Relaxed structures from a DFT study of one Pt atom on free-standing monolayer 1H-MoS2 with O in place of both S atoms of one column

They can include metastable forms and reference structures, such as a clean host or a free molecule. Learned potentials proposed many of the starting structures, and made any amorphous part.

A slab (Mo27O2PtS52), relaxed in r2SCAN+rVV10:
82
Lattice="14.2758 8.2421 0 -14.2758 8.2421 0 0 0 17" pbc="T T F"
S -1.564 2.687 5.944
S 4.749 2.743 5.948
S -4.754 2.756 5.936
S -9.538 5.507 5.95
S -0.001 5.474 5.949
S 9.526 5.498 5.938
S 7.936 8.242 5.938
S 0.002 10.997 5.948
S 6.338 10.993 5.949
S -1.528 13.785 5.941
S 1.563 2.678 5.95
S -6.351 5.502 5.95
S -3.167 5.474 5.954
S 3.164 5.473 5.951
S 6.346 5.495 5.951
S -7.953 8.248 5.952
S -4.759 8.242 5.954
S -1.587 8.237 5.952
S 1.583 8.237 5.952
S 4.751 8.24 5.951
S -11.171 8.255 5.951
S 11.172 8.258 5.955
S -6.345 10.99 5.951
S -3.158 11.006 5.951
S 3.155 11.006 5.951
S 1.54 13.79 5.952
O -14.262 8.237 6.324
Mo -1.447 0.854 7.492
Mo -3.159 3.63 7.504
Mo -0.002 3.631 7.501
Mo 3.157 3.632 7.505
Mo -6.343 3.666 7.5
Mo 6.341 3.662 7.505
Mo -11.132 6.427 7.505
Mo -7.947 6.416 7.506
Mo -4.757 6.404 7.506
Mo -1.584 6.396 7.506
Mo 1.582 6.396 7.505
Mo 4.753 6.403 7.505
Mo 7.944 6.416 7.502
Mo -12.807 9.085 7.502
Mo -9.551 9.161 7.505
Mo -6.354 9.158 7.506
Mo -3.169 9.165 7.505
Mo -0.002 9.159 7.506
Mo 3.165 9.164 7.505
Mo 6.347 9.156 7.5
Mo 9.527 9.172 7.485
Mo -4.753 11.916 7.501
Mo -1.564 11.934 7.502
Mo 1.567 11.932 7.505
Mo 4.746 11.915 7.504
Mo -3.144 14.649 7.486
Mo 0 14.794 7.502
O 0.005 0.003 8.67
S 11.166 8.259 9.01
S -1.561 2.672 9.055
S 1.562 2.677 9.055
S 4.749 2.743 9.062
S -6.351 5.497 9.059
S -3.167 5.47 9.059
S -0.001 5.47 9.06
S 3.164 5.472 9.059
S 6.35 5.498 9.058
S 9.541 5.508 9.055
S -7.954 8.248 9.06
S -4.759 8.243 9.059
S -1.588 8.238 9.06
S 1.584 8.237 9.06
S 4.756 8.242 9.056
S -11.174 8.256 9.058
S 7.952 8.252 9.052
S -6.342 10.993 9.059
S -3.158 11.009 9.056
S -0.001 11 9.061
S 3.156 11.006 9.059
S 6.341 10.991 9.055
S 9.52 10.98 9.056
S 4.738 13.747 9.061
S -1.543 13.793 9.053
S 1.535 13.792 9.057
Pt 11.142 8.275 11.064

A slab (Mo27O2PtS52), relaxed in r2SCAN+rVV10:
82
Lattice="14.2758 8.2421 0 -14.2758 8.2421 0 0 0 17" pbc="T T F"
S -4.741 2.741 6.34
S 1.57 2.679 6.335
S 4.761 2.749 6.328
S -9.531 5.511 6.324
S -6.34 5.502 6.325
S -3.158 5.474 6.332
S 0.006 5.475 6.324
S 3.175 5.477 6.325
S 6.364 5.504 6.342
S -1.581 8.245 6.333
S 1.594 8.244 6.325
S 4.771 8.249 6.334
S -11.171 8.264 6.335
S -7.946 8.254 6.325
S -4.747 8.251 6.334
S -6.328 11.002 6.342
S 0.003 11.009 6.34
S 3.161 11.014 6.332
S 6.35 10.993 6.333
S 1.534 13.804 6.35
S -1.555 2.669 6.35
S 9.569 5.525 6.413
S 7.966 8.249 6.36
S 11.184 8.237 6.418
S -3.15 11.018 6.36
S -1.551 13.81 6.418
O 0.005 0.004 6.749
Mo -1.438 0.864 7.933
Mo 1.479 0.854 7.9
Mo -3.15 3.642 7.895
Mo 0.013 3.641 7.887
Mo 3.166 3.638 7.883
Mo -6.338 3.674 7.885
Mo 6.346 3.665 7.893
Mo -11.117 6.434 7.887
Mo -7.937 6.42 7.877
Mo -4.748 6.408 7.882
Mo -1.574 6.401 7.882
Mo 1.591 6.401 7.877
Mo 4.756 6.408 7.885
Mo 7.931 6.423 7.922
Mo -9.542 9.166 7.883
Mo -6.349 9.158 7.885
Mo -3.16 9.165 7.898
Mo 0.012 9.159 7.885
Mo 3.175 9.169 7.882
Mo 6.357 9.166 7.898
Mo 9.544 9.183 7.921
Mo -4.748 11.9 7.922
Mo -1.552 11.917 7.921
Mo 1.578 11.936 7.895
Mo 4.756 11.921 7.882
Mo 0.029 14.807 7.933
Mo 11.139 6.432 7.974
O 0.03 0.018 9.097
S 1.578 2.693 9.442
S 4.752 2.744 9.442
S -9.522 5.511 9.437
S -6.345 5.508 9.435
S -3.158 5.486 9.439
S 0.012 5.484 9.438
S 3.167 5.479 9.435
S -7.948 8.247 9.435
S -4.755 8.24 9.44
S -1.573 8.235 9.441
S 1.597 8.236 9.435
S 4.758 8.247 9.44
S -11.155 8.263 9.442
S 3.172 11.007 9.439
S 6.345 11.006 9.441
S -1.542 2.718 9.457
S -4.755 2.779 9.457
S 6.324 5.496 9.454
S 7.945 8.261 9.466
S 11.178 8.406 9.548
S -6.355 10.972 9.454
S -3.149 10.993 9.466
S 0.028 10.978 9.457
S -1.407 13.72 9.548
S 1.583 13.79 9.457
S 9.413 5.435 9.557
Pt 11.127 6.425 10.676

A slab (Mo27O2PtS52), relaxed in r2SCAN+rVV10:
82
Lattice="14.2758 8.2421 0 -14.2758 8.2421 0 0 0 17" pbc="T T F"
S -4.738 2.735 6.336
S 1.55 2.68 6.312
S 4.74 2.744 6.282
S -9.544 5.509 6.282
S -6.35 5.488 6.295
S -3.166 5.463 6.312
S -0.005 5.47 6.301
S 3.162 5.472 6.287
S 6.349 5.501 6.287
S 9.536 5.51 6.301
S -7.962 8.245 6.28
S -4.762 8.24 6.283
S -1.59 8.234 6.287
S 1.582 8.244 6.278
S 4.758 8.245 6.283
S -11.191 8.263 6.293
S 7.961 8.251 6.312
S -6.349 10.992 6.278
S -3.159 11.009 6.286
S -0.007 11.005 6.282
S 3.154 11.013 6.28
S 6.347 10.996 6.295
S -1.547 13.801 6.312
S 1.524 13.801 6.293
S -1.562 2.646 6.409
S 11.203 8.27 6.409
O -0.043 0.024 6.739
Mo 3.158 3.636 7.849
Mo 6.337 3.661 7.835
Mo -11.137 6.429 7.841
Mo -7.951 6.416 7.838
Mo -4.763 6.412 7.847
Mo 1.585 6.411 7.839
Mo 4.75 6.406 7.837
Mo -9.555 9.161 7.838
Mo -6.361 9.158 7.832
Mo -3.173 9.167 7.837
Mo -0.003 9.165 7.835
Mo 3.163 9.171 7.831
Mo 6.34 9.16 7.847
Mo -4.76 11.905 7.839
Mo -1.57 11.93 7.849
Mo 1.564 11.935 7.838
Mo 4.743 11.919 7.838
Mo 1.468 0.848 7.866
Mo -6.349 3.665 7.865
Mo -3.17 3.653 7.904
Mo 0.021 3.658 7.888
Mo -1.585 6.407 7.856
Mo 7.934 6.41 7.856
Mo 9.527 9.159 7.904
Mo -3.158 14.635 7.888
Mo -0.001 14.788 7.866
Mo -1.463 0.844 7.989
O -14.216 8.207 9.068
S 1.582 2.683 9.421
S -4.771 2.754 9.443
S -9.542 5.508 9.393
S -6.361 5.509 9.402
S -3.184 5.521 9.421
S 0.018 5.521 9.416
S 3.166 5.482 9.394
S 6.333 5.49 9.397
S -7.957 8.248 9.389
S 4.742 8.244 9.39
S 7.903 8.238 9.421
S -11.163 8.253 9.401
S -4.769 8.254 9.39
S -1.588 8.253 9.396
S 1.586 8.251 9.389
S -9.523 10.984 9.396
S -6.353 10.984 9.389
S -3.165 11 9.394
S 0.002 10.996 9.396
S 3.153 11.008 9.389
S 6.323 10.996 9.402
S -4.773 13.707 9.416
S -1.533 13.771 9.421
S 1.547 13.781 9.401
S -1.539 2.899 9.544
S 10.994 8.124 9.544
Pt -1.887 1.089 10.722

A slab (Mo27O2PtS52), relaxed in r2SCAN+rVV10:
82
Lattice="14.2758 8.2421 0 -14.2758 8.2421 0 0 0 17" pbc="T T F"
S -6.346 5.476 6.333
S 6.344 5.476 6.333
S -7.958 8.227 6.332
S -4.759 8.215 6.334
S -1.585 8.209 6.343
S 1.583 8.209 6.343
S 4.757 8.215 6.334
S 7.956 8.227 6.332
S -9.533 10.965 6.34
S -6.342 10.969 6.325
S -3.156 10.984 6.326
S -0.001 10.974 6.328
S 3.154 10.984 6.326
S 6.34 10.969 6.325
S 9.53 10.965 6.34
S -4.739 13.728 6.324
S 4.737 13.728 6.324
S -1.536 13.772 6.335
S 1.533 13.772 6.335
S -1.542 2.668 6.418
S 1.54 2.668 6.418
S -3.161 5.449 6.36
S -0.001 5.422 6.413
S 3.159 5.449 6.36
S -11.188 8.242 6.35
S 11.186 8.242 6.35
O -0.001 16.465 6.749
Mo -3.182 3.615 7.921
Mo 3.179 3.615 7.921
Mo -7.947 6.392 7.883
Mo -4.761 6.384 7.898
Mo -1.598 6.391 7.923
Mo 1.596 6.391 7.923
Mo 4.758 6.384 7.898
Mo 7.945 6.392 7.883
Mo -12.81 9.043 7.933
Mo 12.807 9.043 7.933
Mo -9.548 9.137 7.895
Mo -6.354 9.137 7.882
Mo -3.172 9.149 7.885
Mo -0.001 9.143 7.894
Mo 3.17 9.149 7.885
Mo 6.351 9.137 7.882
Mo 9.546 9.137 7.895
Mo -7.927 11.882 7.885
Mo -4.749 11.893 7.878
Mo -1.568 11.911 7.883
Mo 1.566 11.911 7.883
Mo 4.746 11.893 7.878
Mo 7.924 11.882 7.885
Mo -3.147 14.641 7.887
Mo 3.145 14.641 7.887
Mo -0.001 14.764 7.9
Mo -0.001 3.609 7.975
O -0.001 16.437 9.096
S -6.36 5.474 9.441
S 6.358 5.474 9.441
S -7.947 8.221 9.439
S -4.764 8.228 9.44
S 4.762 8.228 9.44
S 7.945 8.221 9.439
S -6.335 10.97 9.435
S -3.162 10.99 9.435
S -0.001 10.984 9.442
S 3.159 10.99 9.435
S 6.332 10.97 9.435
S -4.744 13.72 9.438
S 4.741 13.72 9.438
S -1.544 13.759 9.442
S 1.541 13.759 9.442
S -1.692 2.588 9.548
S 1.689 2.588 9.548
S -3.183 5.46 9.466
S 3.181 5.46 9.466
S -11.152 8.206 9.457
S -1.598 8.247 9.454
S 1.596 8.247 9.454
S 11.15 8.206 9.457
S -9.494 10.958 9.457
S 9.491 10.958 9.457
S -0.001 5.603 9.557
Pt -0.001 3.623 10.676

A slab (Mo27O2PtS52), relaxed in r2SCAN+rVV10:
82
Lattice="14.2758 8.2421 0 -14.2758 8.2421 0 0 0 17" pbc="T T F"
S 1.557 2.678 6.343
S 4.747 2.745 6.332
S -6.352 5.491 6.346
S -3.17 5.468 6.345
S -0.002 5.465 6.336
S 3.168 5.474 6.339
S -7.955 8.249 6.333
S -4.762 8.241 6.336
S -1.589 8.237 6.328
S 1.586 8.234 6.331
S -11.178 8.256 6.334
S -6.339 10.999 6.34
S -3.164 11.01 6.336
S 0.001 11 6.325
S 3.161 11.007 6.339
S 4.737 13.744 6.337
S -1.544 13.796 6.348
S 1.534 13.793 6.338
S -1.57 2.673 6.365
S 6.354 5.502 6.351
S 9.537 5.517 6.365
S 4.765 8.245 6.351
S 7.974 8.261 6.418
S 11.15 8.268 6.417
S 6.343 10.989 6.364
S 9.523 10.96 6.411
O -0.003 0 6.732
Mo -1.448 0.847 7.928
Mo 0.001 3.63 7.903
Mo 3.156 3.632 7.891
Mo -6.36 3.679 7.925
Mo -3.148 3.652 7.924
Mo 6.338 3.658 7.894
Mo -11.134 6.428 7.889
Mo -7.95 6.422 7.891
Mo -4.758 6.409 7.896
Mo -1.582 6.402 7.888
Mo 1.581 6.396 7.888
Mo 4.75 6.402 7.901
Mo 7.937 6.398 7.93
Mo -12.808 9.085 7.895
Mo -9.554 9.161 7.886
Mo -6.355 9.16 7.888
Mo -3.169 9.165 7.885
Mo -0.001 9.159 7.881
Mo 3.16 9.163 7.892
Mo 6.331 9.164 7.928
Mo -4.749 11.913 7.904
Mo -1.564 11.925 7.887
Mo 1.565 11.932 7.887
Mo 4.742 11.918 7.903
Mo -3.134 14.651 7.928
Mo 0.004 14.791 7.9
Mo 9.554 9.16 7.973
O -14.251 8.236 9.08
S 1.569 2.677 9.448
S -9.542 5.515 9.449
S 0 5.479 9.447
S 3.157 5.47 9.446
S -1.584 8.243 9.438
S 1.576 8.237 9.44
S -11.171 8.256 9.443
S -7.957 8.254 9.441
S -4.76 8.25 9.441
S -9.531 10.98 9.447
S -6.346 10.987 9.448
S -3.153 10.998 9.444
S 0.002 10.991 9.441
S 3.146 11.005 9.447
S 1.544 13.787 9.445
S -1.556 2.688 9.468
S -6.362 5.527 9.458
S -3.157 5.506 9.456
S 6.328 5.474 9.462
S 4.727 8.238 9.46
S 6.324 11.003 9.472
S -4.738 13.733 9.475
S -1.516 13.758 9.456
S -4.752 2.886 9.551
S 7.832 8.18 9.556
S 11.315 8.175 9.566
Pt 9.583 9.138 10.675

A slab (Mo27O2PtS52), relaxed in r2SCAN+rVV10:
82
Lattice="14.2758 8.2421 0 -14.2758 8.2421 0 0 0 17" pbc="T T F"
S -1.562 2.669 5.806
S 1.561 2.682 5.773
S 4.749 2.745 5.763
S -9.535 5.504 5.764
S -6.348 5.497 5.775
S -3.167 5.465 5.789
S -0.003 5.473 5.775
S 3.162 5.474 5.768
S 6.351 5.498 5.776
S -7.949 8.246 5.766
S -4.756 8.241 5.774
S -1.589 8.237 5.774
S 1.579 8.238 5.769
S 4.748 8.24 5.77
S 7.947 8.248 5.784
S -11.163 8.252 5.762
S -6.344 10.991 5.77
S -3.158 11.01 5.782
S -0.002 11 5.772
S 3.154 11.007 5.769
S 6.342 10.992 5.776
S 9.522 10.976 5.798
S -4.733 13.749 5.784
S -1.551 13.793 5.789
S 1.532 13.791 5.775
S 11.171 8.261 5.888
O -14.263 8.245 6.163
Mo 0.004 3.639 7.335
Mo 3.158 3.634 7.322
Mo -6.348 3.671 7.335
Mo 6.339 3.658 7.324
Mo -11.128 6.425 7.32
Mo -7.946 6.417 7.322
Mo -4.759 6.407 7.331
Mo -1.582 6.4 7.332
Mo 1.582 6.399 7.325
Mo 4.748 6.402 7.324
Mo 7.938 6.411 7.343
Mo -12.783 9.086 7.321
Mo -9.546 9.16 7.318
Mo -6.354 9.158 7.323
Mo -3.169 9.165 7.329
Mo -0.002 9.16 7.327
Mo 3.16 9.165 7.322
Mo 6.331 9.155 7.327
Mo -4.759 11.908 7.331
Mo -1.561 11.93 7.334
Mo 1.568 11.932 7.326
Mo 4.745 11.916 7.323
Mo 0.008 14.79 7.339
Mo -1.402 0.855 7.378
Mo -3.16 3.637 7.361
Mo 9.489 9.173 7.375
Mo -3.15 14.63 7.364
O -14.223 8.24 8.508
S -1.56 2.706 8.908
S 1.575 2.679 8.88
S -4.762 2.769 8.91
S -9.537 5.506 8.878
S -6.357 5.508 8.885
S -3.168 5.494 8.892
S 0.004 5.482 8.888
S 3.163 5.472 8.878
S 6.334 5.487 8.883
S -7.954 8.248 8.875
S -4.762 8.247 8.881
S -1.586 8.241 8.884
S 1.583 8.239 8.879
S 4.74 8.238 8.878
S 7.901 8.233 8.898
S -11.157 8.252 8.875
S -9.528 10.982 8.878
S -6.352 10.985 8.882
S -3.159 11.002 8.885
S 0.006 10.996 8.887
S 3.156 11.005 8.877
S 6.328 10.993 8.883
S -4.761 13.729 8.899
S -1.519 13.785 8.899
S 1.551 13.787 8.882
Pt 11.185 8.292 9.133
S 11.154 8.234 11.238

A slab (Mo27O2PtS52), relaxed in r2SCAN+rVV10:
82
Lattice="14.2758 8.2421 0 -14.2758 8.2421 0 0 0 17" pbc="T T F"
S -1.581 2.662 6.294
S 1.542 2.661 6.294
S 4.728 2.733 6.284
S -6.365 5.49 6.28
S -3.18 5.467 6.282
S -0.02 5.464 6.283
S 3.14 5.467 6.282
S 6.325 5.49 6.28
S 9.52 5.503 6.302
S -11.199 8.244 6.314
S -7.975 8.244 6.288
S -4.776 8.24 6.285
S -1.599 8.241 6.296
S 1.559 8.241 6.296
S 4.736 8.24 6.285
S 7.935 8.244 6.288
S 11.159 8.244 6.313
S -6.357 10.99 6.289
S -3.169 11.011 6.314
S -0.02 11.013 6.337
S 3.129 11.011 6.314
S 6.317 10.99 6.289
S 9.508 10.975 6.284
S 4.716 13.745 6.302
S -1.531 13.809 6.41
S 1.492 13.809 6.411
O -0.02 16.435 6.74
Mo -3.177 3.629 7.84
Mo -0.02 3.624 7.842
Mo 3.138 3.629 7.84
Mo 6.32 3.657 7.837
Mo -7.95 6.409 7.841
Mo -4.771 6.396 7.834
Mo -1.602 6.39 7.84
Mo 1.562 6.39 7.84
Mo 4.731 6.396 7.834
Mo 7.911 6.409 7.841
Mo -6.372 9.153 7.839
Mo -3.192 9.153 7.849
Mo 3.152 9.153 7.849
Mo 6.333 9.153 7.839
Mo 7.916 11.899 7.837
Mo 1.449 0.848 7.867
Mo -11.116 6.431 7.889
Mo 11.076 6.432 7.889
Mo 12.787 9.09 7.867
Mo -9.567 9.159 7.851
Mo -0.02 9.153 7.866
Mo 9.527 9.159 7.85
Mo -4.777 11.907 7.858
Mo -1.599 11.912 7.905
Mo 1.559 11.912 7.905
Mo 4.737 11.907 7.858
Mo -0.02 14.795 7.99
O -0.02 0.07 9.069
S -1.586 2.691 9.402
S 1.547 2.691 9.403
S 4.731 2.745 9.398
S -9.505 5.497 9.418
S -6.356 5.49 9.391
S -3.185 5.469 9.391
S -0.02 5.467 9.395
S 3.146 5.469 9.391
S 6.316 5.49 9.391
S 9.466 5.498 9.418
S -7.964 8.243 9.396
S -4.784 8.227 9.392
S -1.611 8.221 9.404
S 1.571 8.221 9.404
S 4.744 8.227 9.392
S 7.925 8.243 9.396
S -11.18 8.271 9.422
S 11.141 8.271 9.422
S -6.374 10.982 9.398
S -3.209 10.967 9.422
S -0.02 10.976 9.445
S 3.169 10.967 9.422
S 6.334 10.982 9.398
S 9.504 10.987 9.398
S -1.762 13.702 9.546
S 1.723 13.701 9.546
Pt -0.02 14.312 10.72

A slab (Mo27O2PtS52), relaxed in r2SCAN+rVV10:
82
Lattice="14.2758 8.2421 0 -14.2758 8.2421 0 0 0 17" pbc="T T F"
S -1.541 2.694 6.282
S 1.59 2.693 6.275
S 4.778 2.759 6.277
S -9.524 5.521 6.272
S -6.331 5.495 6.281
S -3.149 5.472 6.28
S 0.023 5.486 6.268
S 3.195 5.49 6.28
S 6.389 5.52 6.31
S 9.558 5.523 6.34
S -4.741 8.244 6.275
S -1.567 8.243 6.27
S -11.151 8.269 6.274
S -7.936 8.253 6.273
S 1.599 8.252 6.271
S 4.771 8.255 6.283
S 7.976 8.258 6.344
S 11.189 8.268 6.344
S -6.326 10.998 6.28
S -3.136 11.012 6.281
S 0.009 11.018 6.278
S 3.167 11.022 6.276
S 6.355 11.01 6.282
S 9.543 10.967 6.313
S -1.542 13.818 6.316
S 1.545 13.809 6.284
O -14.246 8.253 6.666
Mo -1.411 0.876 7.839
Mo -3.137 3.644 7.847
Mo 0.028 3.65 7.827
Mo 3.182 3.647 7.831
Mo -6.328 3.672 7.848
Mo -11.116 6.442 7.83
Mo -7.929 6.423 7.829
Mo -4.737 6.408 7.831
Mo -1.563 6.404 7.826
Mo 1.603 6.411 7.827
Mo 4.773 6.417 7.845
Mo -12.78 9.101 7.831
Mo -9.529 9.171 7.829
Mo -6.338 9.159 7.828
Mo -3.147 9.164 7.827
Mo 0.014 9.171 7.827
Mo 3.175 9.178 7.829
Mo 6.338 9.189 7.839
Mo -7.913 11.913 7.845
Mo -4.731 11.889 7.837
Mo -1.551 11.943 7.846
Mo 1.58 11.948 7.833
Mo 4.757 11.935 7.83
Mo 0.022 14.809 7.85
Mo 7.956 6.421 7.891
Mo 9.571 9.179 7.899
Mo -3.116 14.68 7.895
O -14.233 8.265 9.012
S -1.523 2.71 9.389
S 1.59 2.695 9.381
S -4.731 2.774 9.425
S -9.523 5.523 9.386
S -6.334 5.513 9.39
S -3.144 5.49 9.388
S 0.023 5.488 9.382
S 3.179 5.485 9.388
S 6.35 5.498 9.418
S -4.74 8.246 9.38
S -1.566 8.242 9.381
S 1.596 8.25 9.382
S -11.149 8.27 9.384
S -7.936 8.252 9.383
S 4.752 8.262 9.39
S -9.51 10.991 9.391
S -6.328 10.978 9.391
S -3.135 10.99 9.389
S 0.02 11.005 9.391
S 3.168 11.021 9.383
S 6.338 11.02 9.393
S -1.503 13.791 9.419
S 1.563 13.803 9.391
S 7.91 8.285 9.465
S 11.265 8.304 9.467
S -4.727 13.69 9.467
Pt 9.602 7.373 10.732

A slab (Mo27O2PtS52), relaxed in r2SCAN+rVV10:
82
Lattice="14.2758 8.2421 0 -14.2758 8.2421 0 0 0 17" pbc="T T F"
Pt 12.386 9.311 6.28
S -1.549 2.885 7.454
S 10.984 8.108 7.454
S 1.573 2.667 7.578
S -6.371 5.494 7.596
S -3.193 5.505 7.578
S 0.008 5.505 7.582
S 3.156 5.466 7.604
S 6.324 5.475 7.602
S -11.173 8.237 7.598
S -7.967 8.233 7.609
S -4.779 8.239 7.608
S -1.598 8.238 7.602
S 1.576 8.236 7.609
S 4.733 8.229 7.608
S 7.893 8.223 7.578
S -9.533 10.968 7.602
S -6.363 10.969 7.609
S -3.175 10.985 7.604
S -0.008 10.981 7.602
S 3.143 10.992 7.609
S 6.314 10.98 7.596
S 9.495 10.98 7.555
S -4.782 13.692 7.582
S 4.724 13.735 7.605
S -1.543 13.756 7.578
S 1.537 13.766 7.598
O 0.051 16.433 7.931
Mo 12.803 9.071 9.01
Mo -3.18 3.638 9.095
Mo 0.012 3.643 9.111
Mo 3.148 3.62 9.15
Mo -1.595 6.392 9.142
Mo 7.924 6.395 9.142
Mo -12.817 9.074 9.133
Mo 9.517 9.145 9.095
Mo -1.58 11.915 9.15
Mo 7.917 11.892 9.134
Mo -3.167 14.62 9.111
Mo -0.01 14.772 9.133
Mo -7.961 6.401 9.16
Mo -4.773 6.397 9.151
Mo 1.576 6.395 9.159
Mo 4.74 6.39 9.161
Mo -9.564 9.146 9.16
Mo -6.371 9.143 9.166
Mo -0.013 9.149 9.163
Mo 6.331 9.145 9.151
Mo -3.183 9.151 9.161
Mo 3.154 9.155 9.166
Mo -7.949 11.888 9.163
Mo -4.77 11.889 9.159
Mo 1.554 11.919 9.161
Mo 4.733 11.903 9.16
Mo 3.129 14.656 9.158
O 14.223 8.251 10.26
S -1.571 2.631 10.589
S 11.193 8.255 10.589
S 1.54 2.665 10.687
S -3.176 5.448 10.686
S -6.36 5.473 10.704
S -0.014 5.455 10.698
S 3.152 5.457 10.712
S 6.339 5.486 10.711
S -11.2 8.248 10.706
S -7.971 8.23 10.718
S -4.772 8.225 10.715
S -1.6 8.219 10.711
S 1.572 8.228 10.72
S 4.748 8.23 10.715
S 7.951 8.236 10.686
S -9.545 10.971 10.716
S -6.359 10.976 10.72
S -3.169 10.993 10.712
S -0.017 10.99 10.716
S 3.144 10.998 10.718
S 6.337 10.98 10.704
S 9.528 10.962 10.663
S -4.75 13.737 10.698
S 4.723 13.736 10.717
S -1.557 13.785 10.687
S 1.514 13.785 10.706
